Relaxed structures from a DFT study of Pd on Mo's site at the 1/2⟨111⟩ screw dislocation in Mo (Im-3m)

They can include metastable forms and reference structures, such as a clean host or a free molecule. Learned potentials proposed many of the starting structures, and made any amorphous part.

The defect in the dipole's cell (Mo692Pd), relaxed in PBEsol with the first 510 atoms held:
693
Lattice="26.8772 -24.396 1.3538 26.8772 24.396 -1.3538 0 0 8.1315" pbc="T T T"
Mo 27.551 21.079 -1.038
Mo 14.741 12.197 -0.55
Mo 18.612 9.994 -0.378
Mo 18.611 14.401 -0.379
Mo 33.944 14.419 -0.445
Mo 18.619 5.584 -0.28
Mo 22.465 7.778 -0.258
Mo 26.304 9.98 -0.275
Mo 22.466 12.197 -0.3
Mo 30.128 12.197 -0.337
Mo 26.304 14.414 -0.275
Mo 22.464 16.616 -0.258
Mo 30.125 16.645 -0.294
Mo 26.291 5.543 -0.197
Mo 26.291 18.851 -0.195
Mo 30.104 21.093 -0.162
Mo 18.591 1.157 -0.052
Mo 9.552 3.385 -0.087
Mo 22.445 3.35 -0.132
Mo 26.25 1.105 -0.048
Mo 26.25 23.29 -0.046
Mo 9.573 7.785 0.066
Mo 18.54 -3.298 0.217
Mo 14.756 -1.093 0.219
Mo 46.767 -3.369 0.291
Mo 13.46 5.582 0.335
Mo 13.452 9.99 0.295
Mo 36.489 14.414 0.348
Mo 4.481 -1.073 0.375
Mo 50.574 -1.123 0.409
Mo 14.707 -5.544 0.492
Mo 8.275 1.167 0.533
Mo 17.328 7.789 0.514
Mo 17.321 12.197 0.467
Mo 32.671 16.646 0.538
Mo 37.745 -9.991 0.606
Mo 4.43 3.369 0.609
Mo 21.183 9.991 0.593
Mo 28.854 9.975 0.601
Mo 25.027 12.197 0.622
Mo 21.183 14.403 0.593
Mo 28.854 14.42 0.602
Mo 10.887 -7.77 0.749
Mo 13.476 1.164 0.683
Mo 17.332 3.379 0.684
Mo 21.181 5.573 0.682
Mo 25.023 7.767 0.661
Mo 25.022 16.627 0.661
Mo 21.18 18.821 0.681
Mo 28.843 18.864 0.685
Mo 41.624 -7.786 0.834
Mo 10.882 -3.336 0.824
Mo 24.998 3.333 0.777
Mo 8.274 5.585 0.841
Mo 24.997 21.062 0.779
Mo 24.946 -1.106 0.948
Mo 21.143 1.14 0.86
Mo 7.066 -5.528 0.996
Mo 28.752 -3.35 1.032
Mo 17.288 -1.068 1.019
Mo 24.905 -18.852 1.096
Mo 45.495 -5.585 1.072
Mo 24.905 -5.544 1.097
Mo 21.092 -3.304 1.065
Mo 12.16 3.405 1.129
Mo 12.16 7.783 1.13
Mo 32.578 -18.811 1.182
Mo 21.071 -16.646 1.194
Mo 28.732 -16.617 1.158
Mo 24.893 -14.415 1.175
Mo 21.069 -12.198 1.237
Mo 28.731 -12.198 1.2
Mo 24.893 -9.98 1.175
Mo 21.071 -7.75 1.196
Mo 28.732 -7.779 1.159
Mo 49.321 -3.351 1.222
Mo 7.031 -1.067 1.238
Mo 32.585 -14.402 1.279
Mo 17.252 -9.977 1.346
Mo 32.585 -9.994 1.279
Mo 17.254 -5.528 1.26
Mo 16.033 9.992 1.327
Mo 16.033 14.403 1.326
Mo 35.217 16.638 1.335
Mo 36.455 -12.198 1.45
Mo 36.449 -7.785 1.418
Mo 13.438 -3.337 1.432
Mo 3.176 1.141 1.397
Mo 49.269 1.088 1.41
Mo 16.046 5.584 1.418
Mo 31.4 14.422 1.449
Mo 13.433 -7.771 1.506
Mo 19.9 7.787 1.502
Mo 23.747 9.985 1.53
Mo 19.897 12.197 1.456
Mo 27.58 12.197 1.513
Mo 23.747 14.409 1.53
Mo 19.899 16.607 1.502
Mo 31.394 18.871 1.538
Mo 40.328 -9.991 1.648
Mo 10.846 1.166 1.581
Mo 6.988 3.379 1.576
Mo 19.891 3.368 1.649
Mo 23.737 5.558 1.61
Mo 27.576 7.757 1.552
Mo 27.576 16.637 1.553
Mo 23.736 18.836 1.611
Mo 16.045 1.166 1.726
Mo 27.551 21.079 1.672
Mo 27.5 -23.273 1.845
Mo 9.613 -5.544 1.763
Mo 27.5 -1.123 1.845
Mo 23.697 1.122 1.766
Mo 23.645 -21.079 1.938
Mo 44.204 -7.79 1.866
Mo 23.645 -3.317 1.94
Mo 19.838 -1.074 1.882
Mo 10.861 5.582 1.923
Mo 27.46 -18.837 2
Mo 27.46 -5.559 2.001
Mo 5.78 -3.297 2.04
Mo 9.564 -1.092 2.039
Mo 23.621 -16.638 2.058
Mo 31.297 -16.608 2.109
Mo 27.449 -14.409 2.081
Mo 23.616 -12.198 2.098
Mo 27.449 -9.986 2.081
Mo 23.62 -7.758 2.059
Mo 31.297 -7.788 2.109
Mo 19.802 -5.525 2.075
Mo 15.989 -3.308 2.129
Mo 19.796 -14.423 2.162
Mo 31.3 -12.198 2.155
Mo 19.796 -9.974 2.163
Mo 1.927 -1.089 2.201
Mo 48.02 -1.142 2.214
Mo 14.747 7.785 2.193
Mo 14.741 12.197 2.161
Mo 35.164 -14.403 2.285
Mo 35.163 -9.993 2.284
Mo 15.98 -7.759 2.277
Mo 51.823 1.105 2.303
Mo 5.729 1.157 2.31
Mo 14.768 3.384 2.347
Mo 18.612 9.994 2.332
Mo 18.611 14.401 2.332
Mo 33.944 14.419 2.266
Mo 18.619 5.584 2.431
Mo 26.304 9.98 2.436
Mo 22.466 12.197 2.411
Mo 30.128 12.197 2.373
Mo 26.304 14.414 2.436
Mo 30.125 16.645 2.417
Mo 39.037 -12.198 2.483
Mo 12.16 -9.986 2.483
Mo 39.036 -7.784 2.481
Mo 12.16 -5.555 2.483
Mo 12.159 -1.109 2.486
Mo 26.291 5.543 2.514
Mo 22.465 7.778 2.452
Mo 22.464 16.616 2.452
Mo 26.291 18.851 2.515
Mo 30.104 21.093 2.549
Mo 9.552 3.385 2.624
Mo 22.445 3.35 2.579
Mo 26.25 1.105 2.663
Mo 18.591 1.157 2.659
Mo 26.25 23.29 2.665
Mo 26.199 -21.062 2.832
Mo 8.331 -3.307 2.838
Mo 26.198 -3.333 2.834
Mo 22.392 -1.089 2.766
Mo 9.573 7.785 2.777
Mo 22.353 -18.865 2.926
Mo 30.016 -18.822 2.929
Mo 26.174 -16.628 2.949
Mo 26.174 -7.768 2.95
Mo 30.016 -5.574 2.929
Mo 22.352 -5.531 2.928
Mo 18.54 -3.298 2.928
Mo 14.756 -1.093 2.93
Mo 22.342 -14.42 3.009
Mo 30.013 -14.404 3.018
Mo 26.17 -12.198 2.989
Mo 22.342 -9.975 3.01
Mo 30.013 -9.992 3.018
Mo 46.767 -3.369 3.001
Mo 13.46 5.582 3.046
Mo 13.452 9.99 3.005
Mo 33.869 -16.606 3.099
Mo 18.525 -12.198 3.116
Mo 33.875 -12.198 3.144
Mo 18.525 -7.75 3.074
Mo 33.869 -7.79 3.097
Mo 4.481 -1.073 3.086
Mo 50.574 -1.123 3.12
Mo 36.489 14.414 3.059
Mo 14.707 -5.544 3.203
Mo 8.275 1.167 3.243
Mo 17.328 7.789 3.224
Mo 17.321 12.197 3.178
Mo 32.671 16.646 3.249
Mo 37.745 -14.406 3.317
Mo 14.708 -9.982 3.263
Mo 37.745 -9.991 3.316
Mo 4.43 3.369 3.32
Mo 21.183 9.991 3.303
Mo 28.854 9.975 3.312
Mo 25.027 12.197 3.332
Mo 21.183 14.403 3.303
Mo 28.854 14.42 3.313
Mo 13.476 1.164 3.394
Mo 17.332 3.379 3.394
Mo 21.181 5.573 3.393
Mo 25.023 7.767 3.371
Mo 25.022 16.627 3.372
Mo 21.18 18.821 3.392
Mo 28.844 18.864 3.396
Mo 10.887 -7.77 3.459
Mo 41.624 -7.786 3.545
Mo 10.882 -3.336 3.535
Mo 24.998 3.333 3.488
Mo 24.997 21.062 3.489
Mo 21.143 1.14 3.571
Mo 8.274 5.585 3.552
Mo 28.753 -21.045 3.743
Mo 7.066 -5.528 3.707
Mo 28.752 -3.35 3.743
Mo 17.288 -1.068 3.73
Mo 24.946 -1.106 3.658
Mo 24.905 -18.852 3.806
Mo 45.495 -5.585 3.782
Mo 24.905 -5.544 3.808
Mo 21.092 -3.304 3.775
Mo 12.16 3.405 3.839
Mo 12.16 7.783 3.84
Mo 32.578 -18.811 3.893
Mo 21.071 -16.646 3.905
Mo 28.732 -16.617 3.869
Mo 24.893 -14.415 3.885
Mo 21.069 -12.198 3.948
Mo 28.731 -12.198 3.911
Mo 24.893 -9.98 3.886
Mo 21.071 -7.75 3.906
Mo 28.732 -7.779 3.869
Mo 49.321 -3.351 3.932
Mo 7.031 -1.067 3.949
Mo 32.585 -14.402 3.989
Mo 32.585 -9.994 3.989
Mo 17.254 -5.528 3.97
Mo 16.033 9.992 4.037
Mo 16.033 14.403 4.036
Mo 35.217 16.638 4.045
Mo 17.253 -9.977 4.056
Mo 36.449 -7.785 4.129
Mo 13.438 -3.337 4.143
Mo 3.176 1.141 4.108
Mo 49.269 1.088 4.12
Mo 16.046 5.584 4.129
Mo 36.455 -12.198 4.161
Mo 13.433 -7.771 4.217
Mo 19.9 7.787 4.213
Mo 23.747 9.985 4.24
Mo 19.897 12.197 4.166
Mo 27.58 12.197 4.223
Mo 23.747 14.409 4.24
Mo 31.4 14.422 4.159
Mo 19.899 16.607 4.212
Mo 31.394 18.871 4.248
Mo 10.846 1.166 4.292
Mo 6.988 3.379 4.286
Mo 23.737 5.558 4.321
Mo 27.576 7.757 4.262
Mo 27.576 16.637 4.264
Mo 23.736 18.836 4.321
Mo 40.328 -9.991 4.359
Mo 16.045 1.166 4.437
Mo 19.891 3.368 4.359
Mo 27.551 21.079 4.383
Mo 9.613 -5.544 4.473
Mo 23.697 1.122 4.476
Mo 27.5 -23.273 4.556
Mo 23.645 -21.079 4.649
Mo 44.204 -7.79 4.576
Mo 19.838 -1.074 4.593
Mo 27.5 -1.123 4.556
Mo 10.861 5.582 4.634
Mo 27.46 -18.837 4.71
Mo 27.46 -5.559 4.711
Mo 23.645 -3.317 4.651
Mo 9.564 -1.092 4.749
Mo 23.621 -16.638 4.768
Mo 31.297 -16.608 4.82
Mo 27.449 -14.409 4.792
Mo 23.616 -12.198 4.809
Mo 27.449 -9.986 4.792
Mo 23.62 -7.758 4.77
Mo 31.297 -7.788 4.819
Mo 19.802 -5.525 4.785
Mo 5.78 -3.298 4.751
Mo 15.989 -3.308 4.839
Mo 19.796 -14.423 4.873
Mo 31.3 -12.198 4.865
Mo 19.796 -9.974 4.874
Mo 1.927 -1.089 4.911
Mo 48.02 -1.142 4.924
Mo 14.747 7.785 4.903
Mo 14.741 12.197 4.871
Mo 35.164 -14.403 4.996
Mo 35.163 -9.993 4.995
Mo 15.98 -7.759 4.987
Mo 51.823 1.105 5.013
Mo 5.729 1.157 5.021
Mo 18.612 9.994 5.043
Mo 18.611 14.401 5.042
Mo 33.944 14.419 4.976
Mo 14.768 3.384 5.058
Mo 18.619 5.584 5.141
Mo 26.304 9.98 5.146
Mo 22.466 12.197 5.121
Mo 30.128 12.197 5.084
Mo 26.304 14.414 5.146
Mo 30.125 16.645 5.127
Mo 39.037 -12.198 5.193
Mo 12.16 -9.986 5.193
Mo 39.036 -7.784 5.192
Mo 12.16 -5.555 5.193
Mo 12.159 -1.109 5.196
Mo 26.291 5.543 5.224
Mo 22.465 7.778 5.163
Mo 22.464 16.616 5.163
Mo 26.291 18.851 5.226
Mo 9.552 3.385 5.334
Mo 22.445 3.35 5.289
Mo 30.104 21.093 5.259
Mo 26.25 1.105 5.373
Mo 18.591 1.157 5.369
Mo 26.25 23.29 5.375
Mo 26.199 -21.062 5.543
Mo 8.331 -3.307 5.549
Mo 26.198 -3.333 5.544
Mo 22.392 -1.089 5.476
Mo 9.573 7.785 5.487
Mo 22.353 -18.865 5.636
Mo 30.016 -18.822 5.64
Mo 30.016 -5.574 5.639
Mo 22.352 -5.531 5.639
Mo 18.54 -3.298 5.638
Mo 14.756 -1.093 5.64
Mo 26.174 -16.628 5.66
Mo 22.342 -14.42 5.719
Mo 30.013 -14.404 5.729
Mo 26.17 -12.198 5.7
Mo 22.342 -9.975 5.72
Mo 30.013 -9.992 5.729
Mo 26.174 -7.768 5.661
Mo 46.767 -3.369 5.712
Mo 13.452 9.99 5.716
Mo 33.869 -16.606 5.809
Mo 18.525 -12.198 5.827
Mo 18.525 -7.75 5.785
Mo 33.869 -7.79 5.808
Mo 4.481 -1.073 5.796
Mo 50.574 -1.123 5.83
Mo 13.46 5.582 5.756
Mo 36.489 14.414 5.769
Mo 33.875 -12.198 5.854
Mo 14.707 -5.544 5.913
Mo 17.328 7.789 5.935
Mo 17.321 12.197 5.888
Mo 37.745 -14.406 6.027
Mo 14.708 -9.982 5.973
Mo 37.745 -9.991 6.027
Mo 8.275 1.167 5.954
Mo 4.43 3.369 6.03
Mo 21.183 9.991 6.014
Mo 28.854 9.975 6.022
Mo 25.027 12.197 6.043
Mo 21.183 14.403 6.014
Mo 28.854 14.42 6.024
Mo 32.671 16.646 5.96
Mo 13.476 1.164 6.105
Mo 17.332 3.379 6.105
Mo 21.181 5.573 6.103
Mo 25.023 7.767 6.082
Mo 25.022 16.627 6.083
Mo 21.18 18.821 6.103
Mo 28.844 18.864 6.107
Mo 10.887 -7.77 6.17
Mo 10.882 -3.336 6.245
Mo 24.998 3.333 6.198
Mo 24.997 21.062 6.2
Mo 41.624 -7.786 6.255
Mo 21.143 1.14 6.281
Mo 8.274 5.585 6.262
Mo 7.066 -5.528 6.417
Mo 17.288 -1.068 6.44
Mo 24.946 -1.106 6.369
Mo 28.753 -21.045 6.454
Mo 24.905 -18.852 6.517
Mo 45.495 -5.585 6.493
Mo 24.905 -5.544 6.518
Mo 28.752 -3.35 6.453
Mo 21.092 -3.304 6.486
Mo 32.578 -18.811 6.603
Mo 21.071 -16.646 6.615
Mo 28.732 -16.617 6.579
Mo 24.893 -14.415 6.596
Mo 28.731 -12.198 6.621
Mo 24.893 -9.98 6.596
Mo 21.071 -7.75 6.617
Mo 28.732 -7.779 6.58
Mo 49.321 -3.351 6.643
Mo 12.16 3.405 6.55
Mo 12.16 7.783 6.551
Mo 32.585 -14.402 6.7
Mo 21.069 -12.198 6.658
Mo 32.585 -9.994 6.7
Mo 17.254 -5.528 6.681
Mo 7.031 -1.067 6.659
Mo 16.033 9.992 6.748
Mo 16.033 14.403 6.747
Mo 17.253 -9.977 6.767
Mo 36.449 -7.785 6.839
Mo 3.176 1.141 6.819
Mo 49.269 1.088 6.83
Mo 16.046 5.584 6.839
Mo 35.217 16.638 6.756
Mo 36.455 -12.198 6.871
Mo 13.433 -7.771 6.927
Mo 13.438 -3.337 6.854
Mo 19.9 7.787 6.924
Mo 19.897 12.197 6.877
Mo 27.58 12.197 6.934
Mo 31.4 14.422 6.87
Mo 19.899 16.607 6.923
Mo 10.846 1.166 7.003
Mo 6.988 3.379 6.997
Mo 23.737 5.558 7.032
Mo 27.576 7.757 6.973
Mo 23.747 9.985 6.951
Mo 23.747 14.409 6.951
Mo 27.576 16.637 6.974
Mo 23.736 18.836 7.032
Mo 31.394 18.871 6.959
Mo 40.328 -9.991 7.069
Mo 16.045 1.166 7.148
Mo 19.891 3.368 7.07
Mo 9.613 -5.544 7.184
Mo 23.697 1.122 7.187
Mo 27.5 -23.273 7.266
Mo 44.204 -7.79 7.287
Mo 19.838 -1.074 7.304
Mo 27.5 -1.123 7.266
Mo 10.861 5.582 7.345
Mo 23.645 -21.079 7.359
Mo 27.46 -18.837 7.421
Mo 27.46 -5.559 7.421
Mo 23.645 -3.317 7.361
Mo 23.621 -16.638 7.479
Mo 31.297 -16.608 7.53
Mo 27.449 -14.409 7.502
Mo 23.616 -12.198 7.519
Mo 27.449 -9.986 7.502
Mo 23.62 -7.758 7.48
Mo 31.297 -7.788 7.529
Mo 19.802 -5.525 7.496
Mo 5.78 -3.297 7.462
Mo 15.989 -3.308 7.55
Mo 9.564 -1.092 7.46
Mo 19.796 -14.423 7.583
Mo 31.3 -12.198 7.575
Mo 19.796 -9.974 7.584
Mo 1.927 -1.089 7.622
Mo 48.02 -1.142 7.634
Mo 14.747 7.785 7.614
Mo 35.164 -14.403 7.705
Mo 35.163 -9.993 7.705
Mo 15.98 -7.759 7.698
Mo 51.823 1.105 7.724
Mo 5.729 1.157 7.732
Mo 14.768 3.384 7.769
Mo 39.037 -12.198 7.903
Mo 12.16 -9.986 7.904
Mo 39.036 -7.784 7.902
Mo 12.16 -5.555 7.904
Mo 12.159 -1.109 7.907
Mo 22.392 -1.089 8.187
Mo 26.199 -21.062 8.253
Mo 22.353 -18.865 8.346
Mo 30.016 -5.574 8.349
Mo 22.352 -5.531 8.349
Mo 8.33 -3.307 8.26
Mo 26.198 -3.333 8.254
Mo 30.016 -18.822 8.35
Mo 26.174 -16.628 8.37
Mo 22.342 -14.42 8.429
Mo 30.013 -14.404 8.439
Mo 26.17 -12.198 8.41
Mo 22.342 -9.975 8.43
Mo 30.013 -9.992 8.439
Mo 26.174 -7.768 8.371
Mo 33.869 -16.606 8.519
Mo 18.525 -12.198 8.537
Mo 18.525 -7.75 8.495
Mo 33.869 -7.79 8.518
Mo 33.875 -12.198 8.564
Mo 37.745 -14.406 8.737
Mo 14.708 -9.982 8.684
Mo 28.753 -21.045 9.164
Mo 37.764 12.195 -0.63
Mo 33.947 9.975 -0.441
Mo 33.919 5.524 -0.302
Mo 30.126 7.75 -0.281
Mo 44.139 5.513 -0.191
Mo 30.092 3.299 -0.12
Mo 33.882 1.057 0.05
Mo 30.047 -1.146 0.084
Mo 40.301 7.739 0.069
Mo 40.31 12.193 0.148
Mo 33.875 -3.37 0.321
Mo 42.919 -1.17 0.251
Mo 39.068 1.126 0.267
Mo 36.493 9.975 0.336
Mo 36.431 5.532 0.447
Mo 46.727 1.067 0.476
Mo 32.674 12.197 0.496
Mo 37.746 -5.574 0.611
Mo 37.759 -1.18 0.627
Mo 42.891 3.28 0.597
Mo 32.673 7.747 0.557
Mo 28.84 5.53 0.702
Mo 46.685 5.52 0.679
Mo 32.622 3.287 0.776
Mo 42.851 7.742 0.848
Mo 28.797 1.084 0.878
Mo 41.63 -3.375 0.953
Mo 39.008 5.497 0.963
Mo 32.6 -1.159 1.061
Mo 36.46 1.062 1.094
Mo 39.034 9.974 1.093
Mo 32.586 -5.58 1.213
Mo 45.472 -1.164 1.247
Mo 17.249 -14.428 1.316
Mo 41.626 1.05 1.283
Mo 35.211 7.767 1.346
Mo 35.217 12.197 1.3
Mo 36.452 -3.366 1.406
Mo 45.431 3.285 1.485
Mo 31.403 9.972 1.455
Mo 35.128 3.296 1.627
Mo 31.384 5.52 1.579
Mo 40.334 -5.578 1.699
Mo 27.545 3.316 1.688
Mo 41.585 5.516 1.691
Mo 31.341 1.066 1.81
Mo 40.355 -1.171 1.88
Mo 41.579 9.968 1.866
Mo 31.309 -3.369 2.009
Mo 44.204 -3.381 2
Mo 35.15 -1.169 2.115
Mo 37.691 3.325 2.109
Mo 37.758 7.751 2.06
Mo 37.763 12.196 2.08
Mo 35.161 -5.577 2.246
Mo 44.182 1.051 2.244
Mo 15.978 -12.205 2.295
Mo 33.948 9.974 2.271
Mo 47.975 3.301 2.389
Mo 33.925 5.522 2.412
Mo 30.126 7.75 2.43
Mo 40.328 3.302 2.457
Mo 44.135 5.511 2.516
Mo 39.047 -3.376 2.553
Mo 30.091 3.298 2.594
Mo 42.917 -5.584 2.761
Mo 30.047 -1.147 2.794
Mo 33.879 1.046 2.768
Mo 40.3 7.739 2.771
Mo 40.309 12.193 2.858
Mo 18.523 -16.653 3.033
Mo 33.875 -3.372 3.032
Mo 42.916 -1.171 2.959
Mo 39.085 1.059 2.972
Mo 36.492 9.979 3.05
Mo 36.476 5.543 3.133
Mo 46.725 1.066 3.187
Mo 32.674 12.196 3.207
Mo 37.745 -5.575 3.321
Mo 37.748 -1.195 3.333
Mo 42.885 3.276 3.295
Mo 32.674 7.75 3.27
Mo 28.84 5.531 3.413
Mo 46.684 5.521 3.389
Mo 32.642 3.284 3.49
Mo 28.796 1.083 3.588
Mo 42.854 7.745 3.556
Mo 41.631 -3.378 3.665
Mo 39.051 5.543 3.691
Mo 32.6 -1.16 3.776
Mo 36.438 1.048 3.794
Mo 39.036 9.977 3.803
Mo 32.586 -5.58 3.924
Mo 17.249 -14.427 4.026
Mo 45.472 -1.164 3.958
Mo 41.645 1.037 3.991
Mo 35.219 12.196 4.011
Mo 36.449 -3.375 4.117
Mo 35.227 7.741 4.062
Mo 45.433 3.285 4.192
Mo 31.403 9.972 4.166
Mo 35.201 3.301 4.329
Mo 31.391 5.519 4.289
Mo 40.334 -5.578 4.41
Mo 27.547 3.315 4.399
Mo 41.602 5.52 4.398
Mo 31.341 1.064 4.522
Mo 40.359 -1.175 4.598
Mo 41.58 9.97 4.576
Mo 31.309 -3.369 4.72
Mo 44.204 -3.38 4.71
Mo 37.819 3.32 4.745
Mo 35.156 -1.164 4.835
Mo 37.769 7.751 4.779
Mo 37.765 12.196 4.792
Mo 15.978 -12.205 5.005
Mo 35.161 -5.577 4.957
Mo 44.181 1.052 4.955
Mo 33.95 9.972 4.981
Mo 47.976 3.301 5.1
Mo 33.942 5.52 5.117
Mo 30.127 7.749 5.14
Mo 40.403 3.294 5.157
Mo 44.143 5.513 5.226
Mo 39.045 -3.368 5.264
Mo 30.092 3.298 5.302
Mo 42.918 -5.584 5.471
Mo 30.046 -1.147 5.505
Mo 33.895 1.056 5.476
Mo 40.315 7.764 5.488
Mo 40.311 12.194 5.57
Mo 18.524 -16.652 5.743
Mo 33.875 -3.368 5.744
Mo 42.916 -1.172 5.675
Mo 39.072 1.065 5.675
Mo 36.494 9.974 5.758
Mo 46.725 1.067 5.897
Mo 36.513 5.5 5.862
Mo 32.674 12.196 5.917
Mo 37.745 -5.574 6.032
Mo 37.739 -1.18 6.039
Mo 42.904 3.28 6.01
Mo 32.676 7.747 5.978
Mo 28.839 5.531 6.123
Mo 46.685 5.52 6.1
Mo 32.634 3.288 6.189
Mo 28.795 1.084 6.299
Mo 42.855 7.742 6.27
Mo 41.631 -3.376 6.376
Mo 39.09 5.526 6.375
Mo 32.597 -1.159 6.486
Mo 36.46 1.121 6.501
Mo 39.036 9.974 6.516
Mo 32.586 -5.579 6.634
Mo 17.249 -14.427 6.737
Mo 45.472 -1.163 6.668
Mo 41.644 1.05 6.711
Mo 35.219 12.196 6.721
Mo 36.451 -3.367 6.832
Mo 35.224 7.743 6.763
Mo 45.431 3.285 6.907
Mo 31.403 9.971 6.876
Mo 35.125 3.306 7.049
Mo 31.387 5.521 6.996
Mo 40.332 -5.576 7.12
Mo 27.545 3.315 7.109
Mo 41.608 5.52 7.111
Mo 31.343 1.064 7.23
Mo 40.349 -1.152 7.311
Mo 41.581 9.971 7.288
Mo 31.308 -3.369 7.431
Mo 44.205 -3.381 7.421
Mo 35.163 -1.145 7.535
Pd 37.754 3.367 7.494
Mo 37.763 7.748 7.485
Mo 15.979 -12.204 7.716
Mo 35.162 -5.576 7.668
Mo 44.179 1.05 7.667
Mo 47.977 3.3 7.81
Mo 40.395 3.303 7.86
Mo 39.046 -3.368 7.97
Mo 42.917 -5.584 8.181
Mo 18.525 -16.652 8.454
